Relaxed point defects in TaSi4N7 (F-43m)

Each is one defect in a periodic cell, named by the atoms that it adds and removes. Nearby atoms may have rearranged, and its site needn't be the most stable one. Unless it was free, the lattice is the bulk crystal's, which may come from another functional.

Ta in place of one N atom (N41Si24Ta7, charge +2), loosely relaxed in r2SCAN:
72
Lattice="8.1596 4.0798 -4.0798 4.0798 -8.1596 -4.0798 -4.0798 -4.0798 -8.1596" pbc="T T T"
Si 5.048 -3.073 -13.281
N 6.183 -8.169 -12.28
N 8.129 -6.163 -12.279
N 2.015 -8.113 -12.226
Ta 4.078 -8.149 -12.247
N 4.15 -6.042 -12.243
N 6.074 -3.878 -12.151
N 4.098 -2.083 -12.186
Si 7.166 -7.185 -11.274
Si 1.02 -9.095 -11.236
Si 5.079 -5.007 -11.249
Si 3.053 -3.128 -11.24
Ta 5.853 -1.386 -11.133
N 2.041 -10.154 -10.166
N 0.008 -8.125 -10.23
N 4.083 -8.141 -10.172
N 6.133 -6.098 -10.221
N 8.182 -4.095 -10.155
N 4.105 -4.024 -10.233
N 2.019 -2.064 -10.178
N 4.244 -0.138 -10.168
N -0.107 -4.087 -10.118
Si 3.115 -9.121 -9.155
Si 5.066 -7.156 -9.173
Si -1.081 -5.115 -9.172
Si 7.195 -5.073 -9.138
Si 0.923 -3.128 -9.124
Si 9.152 -3.107 -9.136
Si 3.113 -1.019 -9.128
Si 5.084 0.994 -9.134
Ta 0.059 -8.195 -8.163
N 2.092 -8.13 -8.166
N 4.097 -6.153 -8.177
N 1.979 -4.093 -8.171
N 6.174 -4.075 -8.179
N 8.16 -2.096 -8.165
N 6.087 0.007 -8.159
N 8.159 -6.084 -8.147
Ta 4.103 -4.081 -8.134
N 10.149 -4.097 -8.131
N -0.073 -2.119 -8.148
N 4.11 -2.002 -8.142
Ta 8.188 -0.014 -8.129
N -0.123 -6.03 -8.016
Si 3.124 -7.154 -7.201
Si 9.126 -5.081 -7.153
Si 1.006 -5.046 -7.157
Si 7.179 -3.103 -7.178
Si 5.075 -0.968 -7.165
Si -1.005 -3.124 -7.122
N 4.142 -8.157 -6.227
N 8.147 -4.085 -6.16
N 4.089 0.025 -6.179
N 2.07 -6.131 -6.114
N 0.012 -4.105 -6.116
N 4.106 -4.085 -6.075
N 6.135 -2.033 -6.117
N 8.153 0 -6.061
Si 3.129 -5.063 -5.069
Si 5.076 -3.085 -5.067
Si 7.189 -0.989 -5.04
Ta 4.005 -8.052 -4.228
N 4.156 -6.042 -4.078
N 2.103 -4.124 -4.085
N 4.076 -2.084 -4.105
N -0.007 -1.997 -4.115
N 2.002 0.005 -4.141
Ta 4.055 -0.005 -4.107
N 6.157 -0.021 -4.068
Si 1.012 -1.004 -3.183
Si 3.103 -3.112 -3.14
N 2.026 -2.09 -2.164

Ta in place of one N atom (N41Si24Ta7, charge +4), loosely relaxed in r2SCAN:
72
Lattice="8.1596 4.0798 -4.0798 4.0798 -8.1596 -4.0798 -4.0798 -4.0798 -8.1596" pbc="T T T"
Si 5.091 -3.024 -13.312
N 6.186 -8.16 -12.266
N 8.139 -6.198 -12.288
N 2.016 -8.144 -12.225
Ta 4.095 -8.134 -12.223
N 4.142 -6.016 -12.215
N 6.103 -3.863 -12.18
N 4.244 -2.004 -12.159
Si 1.012 -9.131 -11.268
Si 7.162 -7.186 -11.251
Si 5.099 -4.994 -11.25
Si 3.113 -3.053 -11.226
Ta 6.186 -1.887 -11.09
N -0.028 -8.155 -10.282
N 2.03 -10.21 -10.205
N 4.084 -8.138 -10.166
N 6.128 -6.078 -10.214
N 4.266 -3.868 -10.245
N 7.997 -3.919 -10.181
N 2.026 -2.039 -10.18
N 4.258 -0.184 -10.191
N -0.1 -4.08 -10.109
Si 3.128 -9.155 -9.186
Si 5.054 -7.134 -9.168
Si -1.038 -5.164 -9.197
Si 9.071 -3.041 -9.163
Si 5.092 0.941 -9.151
Si 7.151 -5.027 -9.126
Si 0.936 -3.122 -9.124
Si 3.113 -1.019 -9.115
Ta 0.107 -8.271 -8.27
N 2.105 -8.182 -8.162
N 4.063 -6.142 -8.183
N 8.159 -6.04 -8.184
N 1.976 -4.082 -8.151
N 10.099 -4.081 -8.189
Ta 12.024 -3.989 -8.247
N -0.056 -6.107 -8.106
Ta 4.114 -4.054 -8.07
N 6.162 -4.059 -8.107
N -0.062 -2.124 -8.136
N 8.166 -2.067 -8.102
N 4.087 -1.99 -8.094
N 6.083 0.012 -8.116
Ta 8.149 0.006 -8.068
Si 3.114 -7.162 -7.2
Si 0.997 -5.069 -7.195
Si -1.041 -3.148 -7.204
Si 9.094 -5.082 -7.14
Si 7.184 -3.084 -7.127
Si 5.068 -0.966 -7.127
N 4.107 -8.18 -6.182
N -0.253 -4.332 -6.211
N 2.04 -6.128 -6.128
N 8.174 -4.067 -6.138
N 6.144 -2.01 -6.077
N 4.092 0.044 -6.149
N 4.116 -4.086 -6.046
N 8.15 0.039 -6.046
Si 3.099 -5.063 -5.085
Si 5.097 -3.077 -5.043
Si 7.184 -0.951 -5.001
N 4.104 -6.085 -4.077
N 2.072 -4.096 -4.142
N 4.102 -2.058 -4.1
N 0.023 -2.007 -4.145
N 2.002 0.046 -4.122
Ta 4.052 0.021 -4.097
N 6.199 0.065 -4.038
Si 3.091 -3.092 -3.196
Si 1.007 -0.975 -3.188
N 2.036 -2.06 -2.198

Ta in place of one N atom (N41Si24Ta7, charge +6), loosely relaxed in r2SCAN:
72
Lattice="8.1596 4.0798 -4.0798 4.0798 -8.1596 -4.0798 -4.0798 -4.0798 -8.1596" pbc="T T T"
Si 5.113 -3.052 -13.191
Ta 4.089 -8.17 -12.264
N 6.212 -8.231 -12.293
N 2.015 -8.135 -12.264
N 8.131 -6.162 -12.252
N 4.12 -6.078 -12.286
N 6.102 -3.957 -12.026
N 4.345 -2.014 -12.007
Si 1.009 -9.1 -11.29
Si 7.18 -7.252 -11.279
Si 5.074 -5.161 -11.274
Si 3.138 -3.076 -11.258
N -0.011 -8.127 -10.262
N 2.038 -10.155 -10.236
N 4.092 -8.147 -10.187
N 6.135 -6.185 -10.223
N 4.287 -3.979 -10.243
N 7.948 -3.978 -10.188
Ta 6.114 -2.623 -10.175
N 2.063 -2.032 -10.237
N 4.152 0.034 -10.227
N -0.007 -4.116 -10.143
Si 3.113 -9.105 -9.184
Si 5.09 -7.217 -9.16
Si 7.181 -5.173 -9.156
Si 0.97 -3.09 -9.186
Si 9.06 -3.044 -9.205
Si 3.153 -0.983 -9.217
Si 5.087 1.028 -9.176
Si -1.038 -4.949 -9.069
N 6.14 -3.995 -8.379
N 7.895 -2.053 -8.411
N 4.363 -2.017 -8.443
Ta 0.097 -8.262 -8.294
N 2.087 -8.12 -8.156
N 4.106 -6.171 -8.17
N 8.181 -6.093 -8.189
N 1.954 -4.109 -8.181
N 10.074 -4.038 -8.219
Ta 12.016 -3.946 -8.18
N -0.013 -2.067 -8.229
N 6.097 0.076 -8.178
Ta 3.955 -4.188 -8.064
N -0.303 -6.057 -7.891
Si -0.988 -3.071 -7.257
Si 3.103 -7.156 -7.161
Si 9.097 -5.075 -7.184
Si 7.144 -3.085 -7.22
Si 5.12 -0.966 -7.224
Si 0.908 -5.022 -7.134
N -0.058 -4.005 -6.158
N 8.129 -4.044 -6.238
N 6.145 -2.017 -6.151
N 4.088 -0.074 -6.203
N 4.092 -8.134 -6.126
N 2.011 -6.089 -6.128
N 4.087 -4.041 -6.09
N 8.231 0.049 -6.045
Si 3.068 -5.012 -5.064
Si 5.098 -3.061 -5.071
Si 7.215 -0.956 -5.074
N 4.082 -6.038 -4.097
N 2.071 -4.045 -4.08
N 4.101 -2.08 -4.089
N -0.009 -1.918 -4.06
Ta 4.083 -0.056 -4.105
N 2.02 0.005 -4.071
N 6.234 0.038 -4.072
Ta 0.001 -3.901 -4.046
Si 3.09 -3.041 -3.106
Si 1.007 -0.938 -3.068
N 2.047 -1.993 -2.003

Ta in place of one N atom (N41Si24Ta7, charge +8), loosely relaxed in r2SCAN:
72
Lattice="8.1596 4.0798 -4.0798 4.0798 -8.1596 -4.0798 -4.0798 -4.0798 -8.1596" pbc="T T T"
Si 5.07 -3.054 -13.19
Ta 4.022 -7.974 -12.371
N 6.114 -8.169 -12.348
N 8.137 -6.27 -12.268
Ta 8.044 -4.35 -12.251
N 6.046 -4.104 -12.264
N 1.988 -8.158 -12.165
N 4.017 -6.031 -12.226
N 4.057 -2.054 -12.243
Si 0.963 -9.207 -11.26
Si 7.078 -7.227 -11.32
Si 3.084 -3.094 -11.253
Si 5.036 -5.041 -11.24
N 4.127 -0.034 -10.286
N 2.001 -10.246 -10.239
N 4.214 -8.435 -10.181
N -0.094 -8.251 -10.234
N 6.075 -6.163 -10.238
N 8.079 -4.089 -10.22
N 4.083 -4.049 -10.246
N 2.009 -2.03 -10.241
Si -0.4 -5.489 -9.84
N -0.369 -3.76 -9.801
Si 2.896 -9.119 -9.152
Si 7.113 -5.065 -9.196
Si 9.01 -3.077 -9.236
Si 3.104 -0.982 -9.222
Si 5.075 0.923 -9.226
Si 5.069 -7.218 -9.134
Si 1.096 -3.075 -9.126
N 2.043 -4.223 -8.335
Ta 11.854 -4.147 -8.267
N 1.981 -8.109 -8.203
N 4.07 -6.22 -8.198
N 8.107 -6.079 -8.22
Ta 4.119 -4.087 -8.197
N 6.128 -4.129 -8.167
N 9.97 -4.071 -8.184
N 8.057 -2.131 -8.17
N 4.016 -2.012 -8.199
N 6.054 -0.031 -8.187
N -0.34 -5.648 -8.082
Ta 8.073 -0.171 -7.978
N 0.257 -2.103 -7.915
Ta -1.136 -3.619 -7.761
Si 3.076 -7.211 -7.227
Si 1.076 -5.056 -7.237
Si 9.031 -5.117 -7.17
Si 7.07 -3.141 -7.163
Si 5.026 -1.043 -7.228
N 4.02 -8.285 -6.223
N 2.017 -6.156 -6.168
N 8.068 -4.133 -6.172
N 0.216 -3.884 -6.21
N 4.007 -0.055 -6.229
Si 0.615 -2.107 -6.149
N 6.056 -2.031 -6.078
N 4.012 -3.94 -5.996
N 8.098 0.046 -6.031
Si 3.123 -5.114 -5.112
Si 7.079 -0.941 -5.036
Si 5.025 -3.049 -4.921
N 0.1 -2.038 -4.355
Ta 4.04 0.122 -4.312
N 4.162 -6.178 -4.166
N 2.004 -4.233 -4.135
N 2.02 -0.051 -4.106
N 6.081 0.012 -4.022
N 4.06 -2.032 -3.682
Si 2.93 -3.3 -3.102
Si 1.006 -1.026 -3.145
N 2.013 -2.119 -2.105

Ta in place of one N atom (N41Si24Ta7, charge -2), loosely relaxed in r2SCAN:
72
Lattice="8.1596 4.0798 -4.0798 4.0798 -8.1596 -4.0798 -4.0798 -4.0798 -8.1596" pbc="T T T"
Si 5.061 -3.096 -13.243
N 6.267 -8.071 -12.402
Ta 4.221 -8.007 -12.352
N 8.217 -6.124 -12.269
N 4.002 -2.121 -12.296
N 4.069 -6.037 -12.228
Ta 8.095 -4.079 -12.2
N 6.023 -4.024 -12.16
N 1.873 -8.237 -12.1
Si 7.205 -7.127 -11.303
Si 3.063 -3.12 -11.281
Si 5.053 -5.053 -11.203
Si 0.485 -9.28 -11.133
Ta 2.803 -9.462 -10.713
N 4.392 -8.101 -10.448
N -0.312 -8.123 -10.219
N 6.125 -6.108 -10.218
N 4.029 -4.074 -10.243
N 0.035 -4.041 -10.187
N 2.044 -2.028 -10.225
N 4.21 0.075 -10.207
N 8 -3.989 -10.109
Si 5.277 1.189 -9.282
Si -0.901 -5.131 -9.25
Si 7.107 -5.065 -9.152
Si 9.135 -3.103 -9.182
Si 3.191 -0.916 -9.245
Si 0.951 -3.087 -9.093
Si 4.91 -7.36 -9.038
Si 3.027 -9.17 -8.371
N 0.145 -6.108 -8.316
N 10.132 -4.17 -8.264
N 4.049 -6.098 -8.219
N 8.132 -6.093 -8.225
N -2.028 -4.403 -8.23
Ta 4.083 -4.048 -8.17
N 4.115 -1.947 -8.231
Ta 8.147 -0.051 -8.151
N 6.104 0.035 -8.182
N 6.132 -4.088 -8.127
N 2.012 -4.033 -8.134
N 8.214 -2.129 -8.09
N -0.078 -2.246 -8.039
N 1.899 -8.141 -7.638
Si 1.056 -5.144 -7.251
Si 9.138 -5.114 -7.255
Si 3.221 -7.17 -7.153
Si 7.182 -3.125 -7.183
Si 5.082 -0.953 -7.23
Si -1.114 -3.588 -7.11
N 8.158 -4.163 -6.247
N 4.083 0.006 -6.22
N 2.063 -6.098 -6.142
N 0.014 -4.391 -6.148
N 4.109 -4.077 -6.078
N 6.127 -2.066 -6.119
N 4.28 -7.954 -6.045
N 8.245 -0.113 -6.05
Si 3.015 -5 -5.137
Si 7.182 -0.99 -5.09
Si 5.067 -3.151 -5
N 2.033 -3.946 -4.228
N 3.756 -6.108 -4.103
N 4.101 -2.08 -4.081
N 2.066 -0.039 -4.085
Ta 4.082 0.009 -4.138
N 6.167 -0.022 -4.122
Ta 8.121 4.033 -4.079
N -0.001 -2.159 -3.609
Si 2.999 -3.024 -3.175
Si 0.974 -0.868 -3.057
N 2.051 -2.017 -2.067

Ta in place of one N atom (N41Si24Ta7, charge -4), loosely relaxed in r2SCAN:
72
Lattice="8.1596 4.0798 -4.0798 4.0798 -8.1596 -4.0798 -4.0798 -4.0798 -8.1596" pbc="T T T"
Si 9.075 -6.918 -13.338
Si 5.144 -3.197 -13.27
N 4.052 -6.118 -12.267
N 4.157 -2.143 -12.262
Si 0.918 -9.378 -12.211
Ta 4.058 -8.293 -12.204
N 6.157 -8.265 -12.212
N 6.093 -4.154 -12.238
Ta 8.296 -4.2 -12.171
Ta 4.189 -0.119 -12.235
N 7.983 -6.211 -12.117
Si 5.062 -5.132 -11.303
Si 3.131 -3.128 -11.305
Si 7.085 -7.275 -11.192
N 4.069 -4.137 -10.288
N 2.084 -2.064 -10.283
Ta 1.989 -8.932 -10.204
N 3.951 -8.008 -10.228
N -0.037 -4.136 -10.192
N 4.002 0.081 -10.192
N 6.045 -6.177 -10.134
N 8.007 -4.054 -10.058
N 0.165 -7.951 -10.021
Si 1.007 -3.163 -9.249
Si 9.101 -3.081 -9.19
Si 3.115 -0.968 -9.181
Si 4.933 -7.243 -9.092
Si -0.965 -5.1 -9.082
Si 7.111 -5.091 -9.093
N 1.982 -4.141 -8.263
N 10.185 -4.081 -8.28
N 0.101 -2.132 -8.3
N 4.186 -1.962 -8.304
N 8.156 -6.095 -8.16
Ta 4.057 -4.127 -8.21
N 8.085 -2.117 -8.163
Ta 8.132 -0.097 -8.224
N 6.044 0.177 -8.193
Si 2.706 -9.578 -8.107
N -0.032 -6.067 -8.059
N -1.934 -4.042 -8.091
N 4.12 -6.202 -7.981
N 6.123 -4.146 -8.047
N 2.183 -8.14 -7.392
Si 9.191 -5.041 -7.255
Si 5.094 -0.929 -7.275
Si 0.946 -5.025 -7.176
Si 7.174 -3.142 -7.131
Si -0.997 -2.868 -7.111
Si 3.387 -7.068 -6.647
N 8.289 -4.053 -6.233
N 0.064 -3.955 -6.153
N 3.8 -3.81 -6.243
N 6.095 -1.997 -6.19
N 4.079 -0.069 -6.179
N 4.411 -8.35 -6.109
N 1.901 -5.956 -6.056
N 8.161 -0.06 -6.062
Si 4.917 -3.079 -5.162
Si 3 -4.835 -5.078
Si 7.181 -1.027 -5.084
N 3.972 -6.315 -4.97
N 6.154 -4.087 -4.557
N 1.997 -0.097 -4.2
Ta 4.09 -0.021 -4.107
N 6.173 0.001 -4.115
N 4.136 -2.065 -4.049
N 2.02 -4.068 -3.924
N 0.092 -2.151 -3.801
Si 3.3 -3.248 -3.101
Si 1.185 -1.114 -3.091
N 2.18 -2.128 -2.007

Ta in place of one N atom (N41Si24Ta7, charge +3, atomic moments summing to 0.7 μB), loosely relaxed in r2SCAN:
72
Lattice="8.1596 4.0798 -4.0798 4.0798 -8.1596 -4.0798 -4.0798 -4.0798 -8.1596" pbc="T T T"
Si 5.061 -3.045 -13.285
N 6.195 -8.167 -12.301
N 8.126 -6.176 -12.3
N 2.016 -8.124 -12.222
Ta 4.089 -8.137 -12.243
N 4.164 -6.027 -12.237
N 4.134 -2.055 -12.164
N 6.078 -3.82 -12.119
Si 7.159 -7.186 -11.278
Si 1.012 -9.101 -11.242
Si 5.085 -4.99 -11.238
Si 3.057 -3.11 -11.235
Ta 5.983 -1.551 -11.122
N 2.037 -10.176 -10.186
N -0.013 -8.131 -10.243
N 4.091 -8.141 -10.175
N 6.134 -6.091 -10.222
N 8.169 -4.087 -10.163
N 4.122 -3.992 -10.229
N 2.022 -2.057 -10.177
N 4.307 -0.19 -10.19
N -0.103 -4.089 -10.112
Si 3.12 -9.129 -9.174
Si 5.065 -7.147 -9.174
Si -1.07 -5.132 -9.187
Si 9.124 -3.088 -9.152
Si 7.193 -5.072 -9.136
Si 0.928 -3.127 -9.123
Si 3.131 -1.03 -9.131
Si 5.096 0.972 -9.14
Ta 0.075 -8.224 -8.186
N 2.095 -8.142 -8.175
N 4.086 -6.153 -8.179
N 1.974 -4.088 -8.154
N 6.173 -4.074 -8.174
N -0.069 -2.113 -8.155
N 8.153 -2.088 -8.163
N 8.169 -6.075 -8.149
Ta 4.109 -4.073 -8.12
N 10.142 -4.081 -8.137
N 4.111 -2 -8.12
N 6.085 0.023 -8.12
Ta 8.169 -0.003 -8.104
N -0.129 -6.044 -8.016
Si 3.116 -7.154 -7.204
Si 0.995 -5.044 -7.159
Si -1.017 -3.121 -7.163
Si 7.173 -3.097 -7.174
Si 9.114 -5.082 -7.139
Si 5.071 -0.964 -7.142
N 4.118 -8.167 -6.202
N 8.154 -4.068 -6.16
N 4.078 0.036 -6.17
N 2.056 -6.129 -6.12
N -0.098 -4.168 -6.141
N 4.115 -4.093 -6.064
N 6.141 -2.026 -6.104
N 8.166 0.011 -6.052
Si 3.118 -5.063 -5.078
Si 5.085 -3.085 -5.061
Si 7.194 -0.98 -5.029
Ta 3.942 -8.058 -4.201
N 4.131 -6.062 -4.07
N 2.086 -4.116 -4.112
N 4.084 -2.079 -4.107
N -0.001 -1.996 -4.125
N 2 0.022 -4.129
Ta 4.055 -0.003 -4.106
N 6.168 0.001 -4.068
Si 3.095 -3.107 -3.164
Si 1.007 -0.991 -3.185
N 2.026 -2.079 -2.182

Ta in place of one N atom (N41Si24Ta7, charge +1, atomic moments summing to 0.6 μB), loosely relaxed in r2SCAN:
72
Lattice="8.1596 4.0798 -4.0798 4.0798 -8.1596 -4.0798 -4.0798 -4.0798 -8.1596" pbc="T T T"
Si 5.087 -3.082 -13.233
N 6.173 -8.168 -12.256
N 8.161 -6.186 -12.259
N 4.098 -6.065 -12.25
N 2.008 -8.117 -12.235
Ta 4.073 -8.149 -12.242
N 6.087 -4.065 -12.233
Ta 8.179 -4.127 -12.24
N 4.17 -2.084 -12.146
Si 7.182 -7.193 -11.269
Si 5.071 -5.061 -11.265
Si 1.013 -9.08 -11.232
Si 3.095 -3.109 -11.239
Ta 5.97 -1.159 -11.086
N 2.037 -10.101 -10.155
N -0.002 -8.126 -10.243
N 4.082 -8.138 -10.16
N 6.132 -6.118 -10.213
N 4.099 -4.08 -10.239
N 2.022 -2.066 -10.177
N 4.172 -0.098 -10.159
N -0.068 -4.089 -10.138
N 8.168 -4.087 -10.147
Si 5.072 -7.168 -9.158
Si -1.055 -5.09 -9.157
Si 5.088 0.99 -9.16
Si 3.103 -9.106 -9.139
Si 7.182 -5.067 -9.139
Si 0.927 -3.122 -9.12
Si 9.153 -3.112 -9.13
Si 3.096 -1.004 -9.134
N 4.101 -6.159 -8.164
N 8.149 -6.081 -8.15
N 1.967 -4.091 -8.151
Ta 4.09 -4.086 -8.156
N 6.169 -4.071 -8.172
N -0.069 -2.105 -8.153
N 8.169 -2.095 -8.154
N 4.099 -2.003 -8.163
N 6.088 -0.009 -8.176
N 2.091 -8.136 -8.144
N -0.075 -6.097 -8.082
N 10.149 -4.108 -8.135
Ta 8.181 -0.002 -8.115
Si 3.117 -7.162 -7.193
Si 0.972 -5.07 -7.173
Si 9.129 -5.085 -7.158
Si -1.056 -3.086 -7.153
Si 7.182 -3.104 -7.175
Si 5.071 -0.978 -7.181
N 4.143 -8.158 -6.219
N 8.148 -4.094 -6.161
N 4.098 0.007 -6.178
N 2.06 -6.13 -6.113
N -0.079 -4.164 -6.147
N 4.1 -4.077 -6.083
N 6.132 -2.03 -6.124
N 8.16 0.018 -6.057
Si 3.117 -5.05 -5.081
Si 5.072 -3.085 -5.074
Si 7.182 -0.973 -5.05
Ta 4.025 -8.027 -4.216
N 4.142 -6.023 -4.084
N 2.091 -4.098 -4.107
N 4.083 -2.082 -4.103
N -0.001 -1.999 -4.117
N 2.008 -0.006 -4.126
Ta 4.073 -0.001 -4.094
N 6.173 0.013 -4.074
Si 1.013 -1.01 -3.163
Si 3.103 -3.103 -3.136
N 2.037 -2.088 -2.141

Ta in place of one N atom (N41Si24Ta7, charge +5, atomic moments summing to 0.7 μB), loosely relaxed in r2SCAN:
72
Lattice="8.1596 4.0798 -4.0798 4.0798 -8.1596 -4.0798 -4.0798 -4.0798 -8.1596" pbc="T T T"
Si 5.098 -3.053 -13.21
Ta 4.089 -8.163 -12.269
N 6.201 -8.217 -12.284
N 2.013 -8.136 -12.272
N 4.106 -6.076 -12.288
N 8.134 -6.158 -12.249
N 6.093 -3.981 -12.085
N 4.308 -2.02 -12.043
Si 1.013 -9.103 -11.291
Si 7.179 -7.243 -11.276
Si 5.071 -5.154 -11.281
Si 3.125 -3.074 -11.267
N 0.01 -8.122 -10.26
N 4.245 -3.997 -10.259
N 2.043 -10.159 -10.234
N 4.088 -8.146 -10.185
N 6.131 -6.181 -10.224
N 7.996 -4.002 -10.182
Ta 6.119 -2.768 -10.202
N 2.055 -2.029 -10.236
N 4.103 0.068 -10.22
N -0.014 -4.114 -10.144
Si 3.117 -9.108 -9.176
Si 5.084 -7.211 -9.161
Si 7.176 -5.16 -9.154
Si 0.969 -3.092 -9.189
Si 9.073 -3.043 -9.198
Si 3.14 -0.976 -9.209
Si 5.08 1.025 -9.177
Si -1.031 -4.954 -9.057
N 4.321 -2.006 -8.418
N 7.954 -2.048 -8.366
Ta 0.099 -8.255 -8.283
N 6.148 -4.003 -8.336
N 2.094 -8.12 -8.153
N 4.105 -6.164 -8.172
N 8.173 -6.091 -8.184
N 1.959 -4.108 -8.19
N 10.078 -4.05 -8.215
Ta 12.015 -3.96 -8.164
N -0.013 -2.064 -8.235
N 6.094 0.085 -8.175
Ta 3.965 -4.168 -8.073
N -0.276 -6.054 -7.9
Si 3.111 -7.151 -7.159
Si 9.093 -5.076 -7.183
Si -0.97 -3.074 -7.247
Si 7.158 -3.074 -7.215
Si 5.113 -0.965 -7.233
Si 0.919 -5.02 -7.134
N 0 -3.967 -6.155
N 8.138 -4.042 -6.23
N 6.139 -2.013 -6.153
N 4.087 -0.065 -6.203
N 4.101 -8.124 -6.124
N 2.021 -6.087 -6.125
N 4.077 -4.039 -6.089
N 8.212 0.048 -6.055
Si 3.071 -5.011 -5.057
Si 5.093 -3.061 -5.077
Si 7.205 -0.952 -5.079
N 4.088 -6.039 -4.098
N 2.08 -4.047 -4.063
Ta -0.003 -3.918 -4.062
N 4.101 -2.079 -4.089
N -0.006 -1.918 -4.055
N 2.016 0.008 -4.075
Ta 4.079 -0.05 -4.109
N 6.218 0.038 -4.08
Si 3.097 -3.043 -3.099
Si 1.007 -0.934 -3.066
N 2.049 -1.99 -2.004

Ta in place of one N atom (N41Si24Ta7, charge -1, atomic moments summing to 0.7 μB), loosely relaxed in r2SCAN:
72
Lattice="8.1596 4.0798 -4.0798 4.0798 -8.1596 -4.0798 -4.0798 -4.0798 -8.1596" pbc="T T T"
Si 5.041 -3.108 -13.288
N 1.923 -8.082 -12.365
N 6.146 -8.16 -12.319
N 4.059 -6.112 -12.277
N 6.037 -4.093 -12.278
N 4.103 -2.069 -12.297
Ta 0.056 -12.178 -12.162
Ta 3.947 -8.306 -12.206
N 8.11 -6.16 -12.204
Si 7.112 -7.212 -11.299
Si 5.023 -5.11 -11.309
Si 3.124 -3.083 -11.335
Si 1.049 -9.119 -11.239
N -0.066 -8.081 -10.325
N 4.238 -8.044 -10.25
N 4.078 -4.079 -10.309
N 2.08 -2.044 -10.279
N 6.121 -6.1 -10.215
N 0.02 -4.119 -10.226
N 8.136 -4.05 -10.193
N 4.14 0.052 -10.153
Ta 2.921 -9.337 -9.558
Si -0.971 -5.055 -9.182
Si 7.186 -5.043 -9.201
Si 1.047 -3.159 -9.248
Si 9.149 -3.125 -9.189
Si 3.097 -0.939 -9.192
Si 5.183 1.12 -9.163
Si 5.101 -7.14 -9.125
Ta -0.104 -8.191 -8.3
N 2.029 -4.141 -8.254
N 0.098 -2.167 -8.287
N 4.048 -6.176 -8.2
N 0.013 -6.089 -8.231
N 8.162 -6.069 -8.215
N -1.967 -4.057 -8.208
N 6.156 -4.098 -8.196
N 10.174 -4.08 -8.194
Ta 4.094 -4.046 -8.227
N 8.154 -2.129 -8.186
N 4.083 -1.982 -8.233
N 6.087 -0.018 -8.131
N 2.023 -8.274 -8.004
Si 1.019 -5.109 -7.266
Si 3.106 -7.169 -7.208
Si 9.143 -5.055 -7.214
Si 7.169 -3.14 -7.189
Si -0.957 -3.033 -7.176
Si 5.041 -0.987 -7.214
Si 6.432 2.355 -6.901
N 4.025 -8.205 -6.204
N 2.06 -6.134 -6.154
N 0.072 -4.144 -6.243
N 8.145 -4.116 -6.207
N 6.097 -2.043 -6.179
N 4.041 -0.021 -6.214
N 4.034 -4.07 -6.148
N 8.169 -0.039 -6.117
Si 4.997 -3.059 -5.157
Si 3.103 -5.057 -5.1
Si 7.202 -1.022 -5.109
Ta -0.014 -4.186 -4.21
N 4.024 -2.058 -4.173
N 4.102 -6.047 -4.117
N 2.07 -4.074 -4.145
N 1.992 -0.007 -4.096
Ta 4.129 0.022 -4.138
N 6.18 -0.003 -4.144
N -0.113 -2.057 -3.902
Si 3.051 -3.055 -3.188
Si 0.992 -0.959 -3.121
N 2.029 -2.019 -2.082

Ta in place of one N atom (N41Si24Ta7, charge -3, atomic moments summing to 0.7 μB), loosely relaxed in r2SCAN:
72
Lattice="8.1596 4.0798 -4.0798 4.0798 -8.1596 -4.0798 -4.0798 -4.0798 -8.1596" pbc="T T T"
Si 9.097 -6.926 -13.345
Si 5.158 -3.191 -13.227
Si 1.479 -10.105 -12.465
N 4.017 -6.126 -12.256
Ta 4.022 -8.271 -12.157
N 6.152 -8.214 -12.21
N 6.098 -4.198 -12.243
Ta 8.31 -4.219 -12.2
N 4.177 -2.176 -12.233
Ta 3.972 -0.148 -12.181
N 8.052 -6.209 -12.096
Si 5.054 -5.149 -11.292
Si 3.138 -3.143 -11.289
Si 7.102 -7.261 -11.193
Ta 1.875 -8.947 -10.406
N 4.067 -4.163 -10.262
N 2.087 -2.068 -10.28
N 3.917 -8.019 -10.175
N -0.012 -4.091 -10.198
N 4.014 0.075 -10.161
N 0.089 -7.993 -10.073
N 6.044 -6.186 -10.138
N 7.991 -4.057 -10.089
Si 1.056 -3.169 -9.237
Si 9.056 -3.083 -9.201
Si 3.085 -0.955 -9.162
Si 4.941 -7.234 -9.074
Si 7.096 -5.087 -9.107
Si -1.018 -4.962 -9.101
Si 2.767 -9.355 -8.332
N 10.101 -4.112 -8.279
N 4.135 -1.977 -8.269
N 8.117 -6.113 -8.167
N 1.994 -4.183 -8.245
Ta 4.054 -4.111 -8.191
N -1.934 -3.692 -8.232
N 0.239 -2.104 -8.246
N 8.101 -2.091 -8.159
N 6.057 0.111 -8.216
N -0.175 -5.982 -8.051
N 6.126 -4.118 -8.065
Ta 8.083 -0.052 -8.145
N 4.156 -6.179 -7.955
N 2.177 -8.064 -7.424
Si 5.081 -0.951 -7.276
Si 9.137 -5.08 -7.23
Si 0.906 -5.028 -7.185
Si 7.192 -3.138 -7.144
Si -0.823 -2.783 -7.009
Si 3.374 -7.043 -6.649
N 8.257 -4.07 -6.214
N 6.108 -2.02 -6.177
N 4.091 -0.073 -6.18
N 4.365 -8.32 -6.057
N 1.872 -5.968 -6.063
N 0.1 -3.947 -6.116
N 3.843 -3.879 -6.149
N 8.175 -0.042 -6.056
Si 5.001 -3.1 -5.179
Si 2.924 -4.899 -5.123
Si 7.178 -1.014 -5.077
N 3.97 -6.246 -4.911
N 6.057 -4.303 -4.563
N 1.993 -0.102 -4.174
Ta 4.095 -0.019 -4.12
N 6.174 -0.001 -4.112
N 4.207 -2.134 -4.032
N 2.141 -4.083 -3.894
N 0.045 -2.084 -3.853
Si 1.119 -1.067 -3.071
Si 3.225 -3.106 -3.015
N 2.137 -2.061 -1.997
